Relaxed structures from a DFT study of O at the Σ7 (0001) twist grain boundary in hcp Ru

They can include metastable forms and reference structures, such as a clean host or a free molecule. Learned potentials proposed many of the starting structures, and made any amorphous part.

A periodic cell (ORu252), relaxed in r2SCAN with the first 42 atoms held:
253
Lattice="12.3917 0 0 -6.1959 10.7316 0 0 0 25.8435" pbc="T T T"
Ru 8.261 0 1.094
Ru 2.065 3.577 1.094
Ru -4.131 7.154 1.094
Ru 5.596 0.525 1.155
Ru 2.943 1.006 1.155
Ru 0.365 1.547 1.186
Ru 10.049 2.046 1.155
Ru 7.354 2.487 1.186
Ru 4.674 3.119 1.186
Ru -0.6 4.102 1.155
Ru 9.139 4.584 1.155
Ru 6.561 5.124 1.186
Ru 3.853 5.623 1.155
Ru 1.158 6.065 1.186
Ru -1.523 6.697 1.186
Ru 5.596 7.679 1.155
Ru 2.943 8.161 1.155
Ru 0.365 8.702 1.186
Ru -2.343 9.2 1.155
Ru -5.039 9.642 1.186
Ru 4.674 10.274 1.186
Ru 4.131 0 24.749
Ru 6.796 0.525 24.688
Ru 9.449 1.006 24.688
Ru -0.365 1.547 24.658
Ru 2.343 2.046 24.688
Ru 5.038 2.487 24.658
Ru 7.718 3.119 24.658
Ru -2.065 3.577 24.749
Ru 0.6 4.102 24.688
Ru 3.253 4.584 24.688
Ru 5.831 5.124 24.658
Ru 8.539 5.623 24.688
Ru -1.158 6.065 24.658
Ru 1.522 6.697 24.658
Ru 4.131 7.154 24.749
Ru 6.796 7.679 24.688
Ru -2.943 8.161 24.688
Ru -0.365 8.702 24.658
Ru 2.343 9.2 24.688
Ru 5.038 9.642 24.658
Ru -4.674 10.274 24.658
Ru 4.13 0 3.295
Ru 1.485 0.495 3.254
Ru 11.22 1.04 3.254
Ru 8.563 1.527 3.253
Ru 5.881 2.044 3.252
Ru 3.235 2.552 3.253
Ru 0.591 3.076 3.256
Ru -2.065 3.578 3.295
Ru 7.681 4.072 3.251
Ru 5.024 4.617 3.252
Ru 2.367 5.104 3.253
Ru -0.315 5.621 3.253
Ru -2.96 6.129 3.253
Ru 6.787 6.653 3.253
Ru 4.13 7.155 3.296
Ru 1.485 7.649 3.252
Ru -1.172 8.194 3.253
Ru -3.829 8.682 3.256
Ru 5.881 9.197 3.254
Ru 3.236 9.706 3.255
Ru 0.591 10.23 3.253
Ru 5.606 0.508 5.375
Ru 2.955 1.022 5.378
Ru 0.301 1.532 5.389
Ru 10.03 2.048 5.378
Ru 7.372 2.549 5.385
Ru 4.718 3.072 5.385
Ru 2.062 3.578 5.36
Ru -0.59 4.086 5.377
Ru 9.148 4.601 5.375
Ru 6.498 5.109 5.385
Ru 3.833 5.622 5.374
Ru 1.177 6.127 5.386
Ru -1.478 6.649 5.386
Ru -4.128 7.157 5.36
Ru 5.604 7.661 5.378
Ru 2.952 8.177 5.376
Ru 0.302 8.687 5.387
Ru -2.362 9.199 5.377
Ru -5.019 9.704 5.389
Ru 4.718 10.226 5.389
Ru 2.066 10.728 5.36
Ru 1.479 0.508 7.526
Ru 11.21 1.028 7.526
Ru 8.549 1.528 7.524
Ru 5.893 2.044 7.521
Ru 3.243 2.563 7.524
Ru 0.588 3.067 7.54
Ru -2.066 3.586 7.545
Ru 7.673 4.082 7.521
Ru 5.018 4.605 7.521
Ru 2.357 5.108 7.536
Ru -0.303 5.623 7.525
Ru -2.953 6.135 7.536
Ru 6.792 6.64 7.524
Ru 4.121 7.149 7.545
Ru 1.475 7.659 7.526
Ru -1.177 8.181 7.525
Ru -3.835 8.687 7.54
Ru 5.894 9.195 7.525
Ru 3.243 9.708 7.54
Ru 0.591 10.22 7.536
Ru -2.058 10.726 7.545
Ru 2.981 1.034 9.637
Ru 10.005 2.064 9.637
Ru 2.062 3.576 9.618
Ru -4.13 7.157 9.618
Ru 5.6 7.632 9.637
Ru 2.067 10.729 9.618
Ru 5.612 0.501 9.66
Ru 0.306 1.536 9.659
Ru 7.36 2.537 9.655
Ru 4.713 3.088 9.656
Ru -0.593 4.083 9.661
Ru 9.151 4.609 9.66
Ru 6.513 5.104 9.656
Ru 3.823 5.62 9.659
Ru 1.168 6.111 9.666
Ru -1.488 6.663 9.666
Ru 2.955 8.176 9.661
Ru 0.318 8.687 9.666
Ru -2.364 9.203 9.66
Ru -5.019 9.697 9.659
Ru 4.711 10.229 9.66
Ru 1.647 0.546 11.702
Ru 11.094 1.155 11.703
Ru 5.824 2.038 11.735
Ru 7.713 4.026 11.734
Ru 5.047 4.668 11.734
Ru -0.373 5.614 11.736
Ru 1.519 7.603 11.735
Ru -1.151 8.245 11.735
Ru 5.843 9.031 11.703
Ru 4.139 0 11.808
Ru 8.526 1.534 11.754
Ru 3.26 2.578 11.753
Ru 0.596 3.062 11.766
Ru -2.07 3.585 11.808
Ru 2.33 5.095 11.77
Ru -2.951 6.165 11.769
Ru 6.798 6.618 11.752
Ru 4.125 7.146 11.808
Ru -3.844 8.683 11.767
Ru 3.245 9.717 11.766
Ru 0.617 10.204 11.77
O 0 0 12.831
Ru 8.262 0.002 14.03
Ru 2.069 3.578 14.03
Ru -4.13 7.153 14.03
Ru 3.858 1.533 14.085
Ru 6.57 2.036 14.106
Ru 9.138 2.572 14.086
Ru -0.594 3.051 14.076
Ru 4.679 4.026 14.106
Ru 7.347 4.668 14.106
Ru -2.332 5.097 14.073
Ru 0.372 5.612 14.108
Ru 2.951 6.159 14.073
Ru 5.597 6.624 14.086
Ru -1.517 7.605 14.109
Ru 1.152 8.245 14.108
Ru 3.854 8.688 14.075
Ru -3.252 9.721 14.076
Ru -0.612 10.204 14.074
Ru 10.792 0.531 14.171
Ru 1.264 1.12 14.171
Ru 6.54 9.078 14.17
Ru 6.784 0.501 16.181
Ru 9.416 1.033 16.201
Ru -0.308 1.541 16.202
Ru 2.387 2.064 16.201
Ru 5.033 2.537 16.182
Ru 7.682 3.087 16.183
Ru -2.059 3.577 16.223
Ru 0.594 4.082 16.182
Ru 3.242 4.607 16.181
Ru 5.88 5.107 16.183
Ru 8.57 5.623 16.181
Ru -1.167 6.112 16.177
Ru 1.49 6.662 16.177
Ru 4.131 7.158 16.223
Ru 6.793 7.635 16.2
Ru -2.954 8.178 16.182
Ru -0.315 8.688 16.177
Ru 2.368 9.203 16.182
Ru 5.02 9.693 16.202
Ru -4.704 10.229 16.203
Ru -2.065 10.729 16.223
Ru 10.911 0.507 18.326
Ru 1.182 1.029 18.326
Ru 3.842 1.528 18.316
Ru 6.499 2.044 18.319
Ru 9.149 2.561 18.316
Ru -0.589 3.07 18.309
Ru 2.067 3.585 18.297
Ru 4.719 4.082 18.319
Ru 7.374 4.604 18.319
Ru -2.358 5.109 18.307
Ru 0.302 5.623 18.318
Ru 2.953 6.133 18.307
Ru 5.601 6.64 18.316
Ru -4.122 7.15 18.297
Ru -1.475 7.659 18.318
Ru 1.177 8.18 18.318
Ru 3.833 8.684 18.309
Ru 6.498 9.194 18.326
Ru -3.239 9.707 18.309
Ru -0.591 10.22 18.308
Ru 2.06 10.727 18.297
Ru 6.787 0.509 20.467
Ru 9.437 1.024 20.466
Ru -0.3 1.533 20.458
Ru 2.365 2.048 20.466
Ru 5.021 2.55 20.457
Ru 7.675 3.072 20.457
Ru -2.062 3.578 20.484
Ru 0.592 4.088 20.467
Ru 3.245 4.601 20.468
Ru 5.895 5.109 20.457
Ru 8.56 5.622 20.468
Ru -1.176 6.127 20.457
Ru 1.48 6.649 20.456
Ru 4.13 7.155 20.485
Ru 6.789 7.661 20.466
Ru -2.951 8.177 20.468
Ru -0.3 8.687 20.456
Ru 2.362 9.199 20.467
Ru 5.02 9.704 20.458
Ru -4.716 10.226 20.458
Ru -2.064 10.729 20.485
Ru 8.261 -0.001 22.549
Ru 2.065 3.577 22.549
Ru -4.13 7.154 22.549
Ru 10.905 0.494 22.591
Ru 1.171 1.039 22.591
Ru 3.827 1.527 22.591
Ru 6.51 2.043 22.591
Ru 9.155 2.551 22.591
Ru -0.592 3.075 22.588
Ru 4.71 4.071 22.592
Ru 7.367 4.616 22.592
Ru -2.368 5.104 22.59
Ru 0.314 5.62 22.591
Ru 2.959 6.128 22.591
Ru 5.604 6.652 22.591
Ru -1.485 7.648 22.591
Ru 1.17 8.193 22.591
Ru 3.827 8.68 22.589
Ru 6.51 9.196 22.591
Ru -3.236 9.705 22.589
Ru -0.592 10.23 22.59

A periodic cell (ORu252), relaxed in r2SCAN with the first 42 atoms held:
253
Lattice="12.3917 0 0 -6.1959 10.7316 0 0 0 25.8435" pbc="T T T"
Ru 8.261 0 1.094
Ru 2.065 3.577 1.094
Ru -4.131 7.154 1.094
Ru 5.596 0.525 1.155
Ru 2.943 1.006 1.155
Ru 0.365 1.547 1.186
Ru 10.049 2.046 1.155
Ru 7.354 2.487 1.186
Ru 4.674 3.119 1.186
Ru -0.6 4.102 1.155
Ru 9.139 4.584 1.155
Ru 6.561 5.124 1.186
Ru 3.853 5.623 1.155
Ru 1.158 6.065 1.186
Ru -1.523 6.697 1.186
Ru 5.596 7.679 1.155
Ru 2.943 8.161 1.155
Ru 0.365 8.702 1.186
Ru -2.343 9.2 1.155
Ru -5.039 9.642 1.186
Ru 4.674 10.274 1.186
Ru 4.131 0 24.749
Ru 6.796 0.525 24.688
Ru 9.449 1.006 24.688
Ru -0.365 1.547 24.658
Ru 2.343 2.046 24.688
Ru 5.038 2.487 24.658
Ru 7.718 3.119 24.658
Ru -2.065 3.577 24.749
Ru 0.6 4.102 24.688
Ru 3.253 4.584 24.688
Ru 5.831 5.124 24.658
Ru 8.539 5.623 24.688
Ru -1.158 6.065 24.658
Ru 1.522 6.697 24.658
Ru 4.131 7.154 24.749
Ru 6.796 7.679 24.688
Ru -2.943 8.161 24.688
Ru -0.365 8.702 24.658
Ru 2.343 9.2 24.688
Ru 5.038 9.642 24.658
Ru -4.674 10.274 24.658
Ru 1.481 0.49 3.252
Ru 11.217 1.035 3.255
Ru 8.56 1.523 3.256
Ru 5.878 2.039 3.251
Ru 3.232 2.547 3.252
Ru 0.586 3.071 3.253
Ru 10.321 3.572 3.298
Ru 7.678 4.068 3.251
Ru 5.021 4.613 3.251
Ru 2.364 5.099 3.252
Ru -0.32 5.616 3.252
Ru -2.963 6.124 3.254
Ru 6.783 6.65 3.253
Ru 4.126 7.15 3.294
Ru 1.481 7.644 3.251
Ru -1.175 8.19 3.252
Ru -3.833 8.677 3.254
Ru 5.876 9.195 3.254
Ru 3.232 9.701 3.254
Ru 0.589 10.227 3.253
Ru -2.068 10.727 3.295
Ru 5.599 0.497 5.376
Ru 2.948 1.013 5.372
Ru 0.295 1.523 5.389
Ru 10.023 2.036 5.379
Ru 7.367 2.54 5.386
Ru 4.711 3.062 5.383
Ru 2.059 3.568 5.356
Ru -0.601 4.077 5.377
Ru 9.144 4.59 5.38
Ru 6.492 5.103 5.385
Ru 3.827 5.614 5.372
Ru 1.168 6.115 5.383
Ru -1.487 6.64 5.386
Ru 8.255 7.145 5.358
Ru 5.6 7.657 5.376
Ru 2.944 8.167 5.376
Ru 0.293 8.68 5.384
Ru -2.37 9.191 5.375
Ru -5.027 9.692 5.386
Ru 4.709 10.218 5.392
Ru 2.059 10.723 5.364
Ru 1.474 0.487 7.514
Ru 11.201 1.014 7.536
Ru 8.547 1.519 7.54
Ru 5.88 2.029 7.516
Ru 3.232 2.541 7.527
Ru 0.58 3.059 7.526
Ru 7.662 4.077 7.512
Ru 5.006 4.591 7.514
Ru 2.351 5.094 7.525
Ru -0.318 5.605 7.521
Ru -2.965 6.12 7.539
Ru 6.776 6.636 7.532
Ru 4.125 7.135 7.534
Ru 1.456 7.639 7.514
Ru -1.194 8.168 7.524
Ru -3.846 8.671 7.536
Ru 5.88 9.189 7.532
Ru 3.226 9.692 7.539
Ru 0.583 10.208 7.541
Ru 10.312 3.557 7.563
Ru -2.078 10.716 7.55
Ru 0.326 1.523 9.641
Ru 7.346 2.533 9.633
Ru 2.059 3.568 9.605
Ru 3.819 5.603 9.646
Ru 8.242 7.141 9.62
Ru 2.931 8.126 9.623
Ru 0.293 8.664 9.65
Ru 2.051 10.722 9.63
Ru 5.589 0.482 9.651
Ru 2.954 1.009 9.656
Ru 10.008 2.029 9.679
Ru 4.689 3.064 9.652
Ru -0.609 4.059 9.659
Ru 9.141 4.584 9.661
Ru 6.487 5.106 9.653
Ru 1.149 6.083 9.652
Ru -1.505 6.636 9.665
Ru 5.59 7.642 9.657
Ru -2.382 9.189 9.661
Ru -5.036 9.676 9.659
Ru 4.689 10.21 9.665
Ru 1.518 0.441 11.722
Ru 11.415 1.111 11.725
Ru 5.81 2.009 11.711
Ru 0.611 3.054 11.743
Ru 7.677 4.05 11.705
Ru 5.016 4.625 11.721
Ru -0.405 5.572 11.738
Ru 1.473 7.57 11.716
Ru -1.181 8.209 11.723
Ru 5.836 9.163 11.73
Ru 3.154 9.47 11.734
Ru 0.548 10.175 11.746
Ru 8.348 1.647 11.798
Ru 3.231 2.565 11.761
Ru 10.318 3.584 11.839
Ru 2.342 5.097 11.763
Ru -2.967 6.124 11.766
Ru 6.771 6.62 11.773
Ru 4.11 7.132 11.823
Ru -3.873 8.675 11.767
Ru -2.056 10.716 11.832
O 9.743 0.467 12.584
Ru 2.077 3.593 14.015
Ru -4.117 7.175 14.019
Ru 1.162 1.091 14.127
Ru 3.881 1.547 14.062
Ru 6.561 2.067 14.129
Ru 9.124 2.653 14.122
Ru -0.588 3.066 14.081
Ru 4.697 4.053 14.116
Ru 7.378 4.681 14.112
Ru -2.318 5.127 14.082
Ru 0.389 5.632 14.1
Ru 2.956 6.156 14.078
Ru 5.606 6.643 14.081
Ru -1.496 7.64 14.11
Ru 1.18 8.245 14.111
Ru 3.908 8.675 14.108
Ru 6.569 9.201 14.122
Ru -3.249 9.736 14.074
Ru -0.572 10.235 14.093
Ru 2.019 10.728 14.068
Ru 10.972 0.489 14.213
Ru 4.143 0.018 16.219
Ru 6.802 0.521 16.178
Ru 9.439 1.054 16.212
Ru -0.277 1.57 16.219
Ru 2.386 2.066 16.18
Ru 5.033 2.557 16.191
Ru 7.689 3.107 16.201
Ru -2.042 3.6 16.234
Ru 0.607 4.101 16.18
Ru 3.251 4.615 16.181
Ru 5.897 5.13 16.179
Ru 8.582 5.644 16.186
Ru -1.153 6.135 16.179
Ru 1.502 6.675 16.182
Ru 4.143 7.17 16.228
Ru 6.805 7.671 16.184
Ru -2.943 8.197 16.178
Ru -0.296 8.705 16.181
Ru 2.387 9.222 16.188
Ru 5.051 9.704 16.21
Ru -4.69 10.253 16.189
Ru 8.27 0.012 18.298
Ru 10.926 0.522 18.329
Ru 1.194 1.041 18.325
Ru 3.845 1.544 18.308
Ru 6.506 2.06 18.328
Ru 9.158 2.575 18.318
Ru -0.579 3.092 18.327
Ru 2.077 3.591 18.291
Ru 4.728 4.097 18.319
Ru 7.384 4.623 18.322
Ru -2.349 5.126 18.312
Ru 0.313 5.637 18.317
Ru 2.964 6.144 18.307
Ru 5.614 6.659 18.309
Ru -4.118 7.169 18.291
Ru -1.467 7.675 18.317
Ru 1.189 8.197 18.317
Ru 3.844 8.697 18.321
Ru 6.513 9.209 18.324
Ru -3.229 9.722 18.308
Ru -0.581 10.236 18.306
Ru 4.138 0.009 20.483
Ru 6.794 0.518 20.465
Ru 9.445 1.032 20.472
Ru -0.291 1.544 20.46
Ru 2.371 2.057 20.467
Ru 5.025 2.56 20.458
Ru 7.681 3.084 20.46
Ru -2.058 3.589 20.485
Ru 0.601 4.099 20.469
Ru 3.25 4.609 20.466
Ru 5.902 5.121 20.456
Ru 8.565 5.634 20.469
Ru -1.169 6.138 20.456
Ru 1.486 6.659 20.456
Ru 4.138 7.163 20.485
Ru 6.795 7.672 20.469
Ru -2.945 8.187 20.468
Ru -0.294 8.697 20.457
Ru 2.368 9.21 20.469
Ru 5.029 9.713 20.46
Ru -4.707 10.235 20.46
Ru 8.263 0.004 22.55
Ru -4.127 7.159 22.549
Ru 10.909 0.499 22.591
Ru 1.175 1.043 22.593
Ru 3.83 1.531 22.59
Ru 6.513 2.047 22.592
Ru 9.158 2.556 22.589
Ru -0.588 3.08 22.592
Ru 2.069 3.582 22.55
Ru 4.713 4.076 22.591
Ru 7.369 4.621 22.592
Ru -2.366 5.109 22.591
Ru 0.317 5.625 22.591
Ru 2.962 6.133 22.59
Ru 5.607 6.657 22.591
Ru -1.482 7.653 22.591
Ru 1.173 8.197 22.591
Ru 3.83 8.685 22.591
Ru 6.514 9.202 22.593
Ru -3.232 9.71 22.591
Ru -0.588 10.235 22.59

A periodic cell (ORu252), relaxed in r2SCAN with the first 42 atoms held:
253
Lattice="12.3917 0 0 -6.1959 10.7316 0 0 0 25.8435" pbc="T T T"
Ru 8.261 0 1.094
Ru 2.065 3.577 1.094
Ru -4.131 7.154 1.094
Ru 5.596 0.525 1.155
Ru 2.943 1.006 1.155
Ru 0.365 1.547 1.186
Ru 10.049 2.046 1.155
Ru 7.354 2.487 1.186
Ru 4.674 3.119 1.186
Ru -0.6 4.102 1.155
Ru 9.139 4.584 1.155
Ru 6.561 5.124 1.186
Ru 3.853 5.623 1.155
Ru 1.158 6.065 1.186
Ru -1.523 6.697 1.186
Ru 5.596 7.679 1.155
Ru 2.943 8.161 1.155
Ru 0.365 8.702 1.186
Ru -2.343 9.2 1.155
Ru -5.039 9.642 1.186
Ru 4.674 10.274 1.186
Ru 4.131 0 24.749
Ru 6.796 0.525 24.688
Ru 9.449 1.006 24.688
Ru -0.365 1.547 24.658
Ru 2.343 2.046 24.688
Ru 5.038 2.487 24.658
Ru 7.718 3.119 24.658
Ru -2.065 3.577 24.749
Ru 0.6 4.102 24.688
Ru 3.253 4.584 24.688
Ru 5.831 5.124 24.658
Ru 8.539 5.623 24.688
Ru -1.158 6.065 24.658
Ru 1.522 6.697 24.658
Ru 4.131 7.154 24.749
Ru 6.796 7.679 24.688
Ru -2.943 8.161 24.688
Ru -0.365 8.702 24.658
Ru 2.343 9.2 24.688
Ru 5.038 9.642 24.658
Ru -4.674 10.274 24.658
Ru -0.312 5.628 3.25
Ru 4.133 0.01 3.295
Ru 1.488 0.503 3.251
Ru 11.222 1.048 3.252
Ru 8.565 1.536 3.253
Ru 5.883 2.052 3.252
Ru 3.237 2.56 3.253
Ru 0.593 3.083 3.252
Ru -2.063 3.585 3.296
Ru 7.683 4.079 3.252
Ru 5.026 4.624 3.252
Ru 2.37 5.112 3.253
Ru -2.959 6.137 3.252
Ru 6.789 6.661 3.25
Ru 4.131 7.163 3.293
Ru 1.488 7.657 3.251
Ru -1.169 8.204 3.251
Ru -3.826 8.691 3.25
Ru 5.883 9.206 3.252
Ru 3.237 9.714 3.253
Ru 0.593 10.239 3.253
Ru 8.265 0.016 5.359
Ru 5.609 0.525 5.375
Ru 2.958 1.039 5.375
Ru 0.307 1.549 5.384
Ru 10.035 2.061 5.375
Ru 7.376 2.564 5.389
Ru 4.721 3.088 5.384
Ru 2.07 3.592 5.358
Ru -0.585 4.1 5.374
Ru 9.153 4.615 5.37
Ru 6.501 5.126 5.381
Ru 3.839 5.639 5.374
Ru 1.185 6.143 5.383
Ru -1.471 6.668 5.379
Ru -4.127 7.172 5.358
Ru 5.607 7.68 5.373
Ru 2.958 8.193 5.375
Ru 0.308 8.706 5.385
Ru -2.357 9.219 5.371
Ru -5.015 9.721 5.382
Ru 4.72 10.243 5.385
Ru 1.485 0.534 7.521
Ru 11.22 1.053 7.522
Ru 8.562 1.555 7.53
Ru 5.899 2.07 7.526
Ru 3.248 2.581 7.535
Ru 0.599 3.092 7.535
Ru -2.055 3.596 7.544
Ru 7.68 4.108 7.519
Ru 5.022 4.629 7.522
Ru 2.368 5.132 7.532
Ru -0.287 5.639 7.501
Ru -2.943 6.161 7.515
Ru 6.789 6.676 7.522
Ru 4.13 7.18 7.548
Ru 1.483 7.688 7.521
Ru -1.17 8.215 7.517
Ru -3.83 8.719 7.524
Ru 5.897 9.227 7.521
Ru 3.246 9.734 7.536
Ru 0.596 10.251 7.537
Ru 4.138 0.03 7.552
Ru 8.269 0.03 9.62
Ru 2.076 3.609 9.621
Ru 9.173 4.633 9.623
Ru 6.504 5.151 9.632
Ru -1.451 6.698 9.612
Ru -4.117 7.197 9.596
Ru 5.596 7.702 9.643
Ru -2.36 9.24 9.65
Ru 5.61 0.538 9.669
Ru 2.969 1.059 9.66
Ru 0.319 1.57 9.662
Ru 10.029 2.076 9.655
Ru 7.373 2.565 9.665
Ru 4.715 3.117 9.66
Ru -0.585 4.111 9.657
Ru 3.833 5.655 9.664
Ru 1.185 6.149 9.651
Ru 2.962 8.213 9.66
Ru 0.318 8.726 9.663
Ru -5.021 9.734 9.651
Ru 4.714 10.274 9.658
Ru 1.523 0.506 11.722
Ru 11.239 1.135 11.739
Ru 5.858 2.08 11.735
Ru 7.678 4.065 11.657
Ru 5.061 4.712 11.737
Ru -0.328 5.657 11.703
Ru -2.885 6.244 11.655
Ru 6.739 6.733 11.685
Ru 1.515 7.656 11.728
Ru -1.169 8.258 11.724
Ru -3.856 8.742 11.735
Ru 5.839 9.234 11.727
Ru 4.135 0.021 11.829
Ru 8.543 1.557 11.763
Ru 3.268 2.605 11.773
Ru 0.601 3.091 11.762
Ru -2.048 3.573 11.797
Ru 2.334 5.141 11.77
Ru 4.143 7.187 11.823
Ru 3.258 9.766 11.774
Ru 0.599 10.246 11.771
O 8.529 5.49 13.235
Ru 2.051 3.539 14.02
Ru 2.063 10.698 14.023
Ru 10.851 0.421 14.104
Ru 1.159 1.031 14.115
Ru 3.835 1.511 14.083
Ru 6.536 1.978 14.131
Ru 9.132 2.519 14.109
Ru -0.611 2.997 14.066
Ru 4.653 3.992 14.112
Ru -2.194 5.016 14.136
Ru 0.351 5.571 14.107
Ru 2.95 6.118 14.082
Ru 5.565 6.588 14.073
Ru -4.174 7.253 14.079
Ru -1.485 7.603 14.138
Ru 1.148 8.198 14.12
Ru 3.843 8.655 14.079
Ru 6.537 9.157 14.116
Ru -3.25 9.68 14.085
Ru -0.623 10.143 14.069
Ru 7.206 4.441 14.197
Ru 6.776 0.454 16.192
Ru 9.43 0.989 16.193
Ru -0.319 1.499 16.182
Ru 2.357 2.019 16.181
Ru 5.008 2.5 16.197
Ru 7.67 3.018 16.224
Ru 10.328 3.542 16.233
Ru 0.585 4.044 16.193
Ru 3.224 4.571 16.181
Ru 5.85 5.076 16.207
Ru 8.551 5.588 16.213
Ru -1.162 6.09 16.208
Ru 1.486 6.625 16.179
Ru 4.129 7.127 16.231
Ru 6.773 7.625 16.185
Ru -2.963 8.149 16.187
Ru -0.316 8.659 16.203
Ru 2.36 9.175 16.183
Ru 5.015 9.664 16.182
Ru -4.717 10.204 16.189
Ru -2.069 10.702 16.225
Ru 10.909 0.479 18.32
Ru 1.171 1.003 18.319
Ru 3.824 1.504 18.311
Ru 6.486 2.011 18.33
Ru 9.149 2.525 18.332
Ru -0.595 3.038 18.315
Ru 2.06 3.553 18.292
Ru 4.705 4.056 18.325
Ru 7.362 4.578 18.321
Ru -2.366 5.084 18.315
Ru 0.299 5.596 18.322
Ru 2.948 6.108 18.311
Ru 5.598 6.624 18.329
Ru 8.253 7.131 18.296
Ru -1.485 7.637 18.341
Ru 1.174 8.155 18.322
Ru 3.827 8.661 18.309
Ru 6.491 9.173 18.321
Ru -3.249 9.683 18.308
Ru -0.599 10.197 18.315
Ru 2.06 10.704 18.297
Ru 6.783 0.491 20.47
Ru 9.437 1.003 20.471
Ru -0.305 1.516 20.459
Ru 2.358 2.03 20.468
Ru 5.013 2.532 20.463
Ru 7.669 3.055 20.46
Ru 10.325 3.562 20.485
Ru 0.589 4.07 20.471
Ru 3.238 4.584 20.469
Ru 5.889 5.092 20.461
Ru 8.555 5.606 20.479
Ru -1.177 6.109 20.462
Ru 1.477 6.633 20.458
Ru 4.125 7.139 20.487
Ru 6.784 7.649 20.467
Ru -2.958 8.162 20.467
Ru -0.303 8.673 20.461
Ru 2.359 9.185 20.468
Ru 5.016 9.689 20.458
Ru -4.72 10.211 20.46
Ru -2.07 10.716 20.487
Ru 8.258 7.147 22.549
Ru 10.904 0.486 22.593
Ru 1.168 1.031 22.593
Ru 3.824 1.518 22.592
Ru 6.508 2.035 22.593
Ru 9.153 2.542 22.593
Ru -0.593 3.068 22.592
Ru 2.063 3.568 22.55
Ru 4.708 4.063 22.594
Ru 7.364 4.608 22.59
Ru -2.37 5.095 22.59
Ru 0.313 5.612 22.593
Ru 2.957 6.12 22.593
Ru 5.601 6.646 22.591
Ru -1.487 7.642 22.594
Ru 1.169 8.185 22.593
Ru 3.825 8.673 22.591
Ru 6.509 9.19 22.592
Ru -3.24 9.696 22.592
Ru -0.594 10.222 22.591
Ru 2.063 10.722 22.552
